Relaxed structures: P63/mmc NiAs(10-10) on Pnma NiGe(001)

3 cells of NiAs(10-10) on 3 of NiGe(001), with [1-21-3] along [1-10]; the film is strained by +4.8% and −3.3% in the plane and −0.6% along its normal. The learned potential PET-MAD placed the film on the substrate, for up to three pairs of terminations. DFT then relaxed up to 6 Å on each side of the interface, with the rest of the substrate held and the rest of the film rigid, and the same atoms of each slab alone.

The interface (24 As, 24 Ge and 48 Ni atoms), relaxed in r2SCAN+rVV10:
96
Lattice="3.4257 5.3152 0 -6.8514 5.3152 0 0 0 35.84" pbc="T T F"
Ge 0.861 1.619 6.573
Ge -2.564 6.934 6.573
Ge 0.861 6.934 6.573
Ni -4.279 5.44 7.123
Ni -0.854 5.44 7.123
Ni 2.572 5.44 7.123
Ni -0.854 2.711 7.703
Ni -4.279 8.026 7.703
Ni -0.854 8.026 7.703
Ge -2.566 4.287 8.226
Ge 0.86 4.287 8.226
Ge -2.566 9.603 8.226
Ge -0.853 1.052 9.331
Ge -4.279 6.367 9.331
Ge -0.853 6.367 9.331
Ni -2.568 2.647 9.902
Ni 0.858 2.647 9.902
Ni -2.568 7.962 9.902
Ni -5.992 5.281 10.551
Ni -2.566 5.281 10.551
Ni 0.859 5.281 10.551
Ge -4.281 3.677 11.184
Ge -0.856 3.677 11.184
Ge -4.281 8.993 11.184
Ge 0.858 1.647 12.149
Ge 0.871 6.943 12.188
Ge -2.565 6.952 12.172
Ni -4.266 5.333 12.793
Ni -0.864 5.331 12.837
Ni 2.579 5.364 12.832
Ni -0.848 7.941 13.449
Ni -4.311 8.026 13.417
Ni -0.813 2.692 13.452
Ge -2.565 9.58 13.976
Ge -2.564 4.206 14.069
Ge 0.867 4.359 14.114
Ge -4.383 6.311 14.991
Ge -0.604 1.162 15.218
Ge -0.947 6.323 15.18
Ni -2.737 7.903 15.512
Ni -2.468 2.583 15.773
Ni 1.123 2.843 15.843
Ni -2.798 5.149 16.228
Ni 0.909 5.38 16.346
Ge -3.822 9.59 16.81
Ni -5.575 5.851 16.918
Ge -1.064 8.668 16.887
Ge -0.861 3.916 17.024
As 1.028 6.901 18.107
As -5.092 7.96 18.193
As -3.415 5.09 18.441
Ni 0.464 4.471 19.001
Ni 2.7 5.492 19.004
Ni -0.708 8.07 19.191
Ni -1.807 3.635 19.391
Ni -3.053 7.21 19.377
Ni -5.248 6.056 19.472
As -0.143 2.231 20.235
As -1.184 5.863 20.151
As -2.556 9.316 20.2
As 1.57 4.94 21.132
As -3.061 3.131 21.32
As -4.145 6.693 21.4
Ni -1.307 1.804 22.287
Ni 0.977 2.728 22.291
Ni -4.74 4.465 22.292
Ni -2.433 5.356 22.279
Ni -0.147 6.228 22.272
Ni -3.61 8.919 22.288
As -0.737 4.03 23.286
As -6.447 5.801 23.286
As -1.879 7.573 23.286
As -3.592 4.915 24.358
As 0.975 6.687 24.358
As -4.734 8.459 24.358
Ni -1.883 3.583 25.348
Ni 0.41 4.476 25.349
Ni 2.684 5.355 25.348
Ni -5.3 6.248 25.349
Ni -3.025 7.126 25.348
Ni -0.732 8.019 25.349
As -0.166 2.257 26.291
As -1.308 5.801 26.291
As -2.45 9.344 26.291
As -3.021 3.145 27.534
As 1.547 4.917 27.534
As -4.162 6.688 27.534
Ni -1.266 1.78 28.29
Ni 0.933 2.736 28.291
Ni -4.777 4.508 28.291
Ni -2.408 5.324 28.29
Ni -0.209 6.279 28.291
Ni -3.55 8.867 28.29
As -0.737 4.03 29.309
As -6.447 5.802 29.309
As -1.879 7.574 29.309

The strained slab of P63/mmc NiAs(10-10) alone (24 As and 24 Ni atoms), relaxed in r2SCAN+rVV10:
48
Lattice="3.4257 5.3152 0 -6.8514 5.3152 0 0 0 24" pbc="T T F"
As -3.569 4.968 6.487
As 0.923 6.706 6.487
As -4.793 8.459 6.491
Ni -1.933 3.627 7.517
Ni 0.423 4.485 7.511
Ni 2.621 5.46 7.524
Ni -5.278 6.21 7.516
Ni -3.091 7.208 7.512
Ni -0.729 8.026 7.522
As -0.155 2.3 8.282
As -1.344 5.831 8.272
As -2.497 9.373 8.287
As -3.045 3.173 9.525
As 1.525 4.956 9.526
As -4.185 6.714 9.53
Ni -1.324 1.853 10.476
Ni 0.949 2.726 10.476
Ni -4.759 4.498 10.479
Ni -2.463 5.396 10.475
Ni -0.194 6.273 10.484
Ni -3.61 8.942 10.466
As -0.758 4.064 11.46
As -6.468 5.835 11.46
As -1.9 7.607 11.46
As -3.614 4.949 12.533
As 0.954 6.721 12.533
As -4.755 8.493 12.533
Ni -1.904 3.617 13.523
Ni 0.389 4.51 13.524
Ni 2.663 5.389 13.523
Ni -5.321 6.282 13.524
Ni -3.046 7.16 13.523
Ni -0.753 8.053 13.524
As -0.187 2.291 14.466
As -1.329 5.835 14.466
As -2.471 9.378 14.466
As -3.042 3.179 15.708
As 1.526 4.951 15.708
As -4.183 6.722 15.708
Ni -1.287 1.814 16.465
Ni 0.912 2.77 16.465
Ni -4.798 4.542 16.465
Ni -2.429 5.357 16.465
Ni -0.23 6.314 16.465
Ni -3.571 8.901 16.465
As -0.758 4.064 17.483
As -6.468 5.836 17.483
As -1.9 7.608 17.483
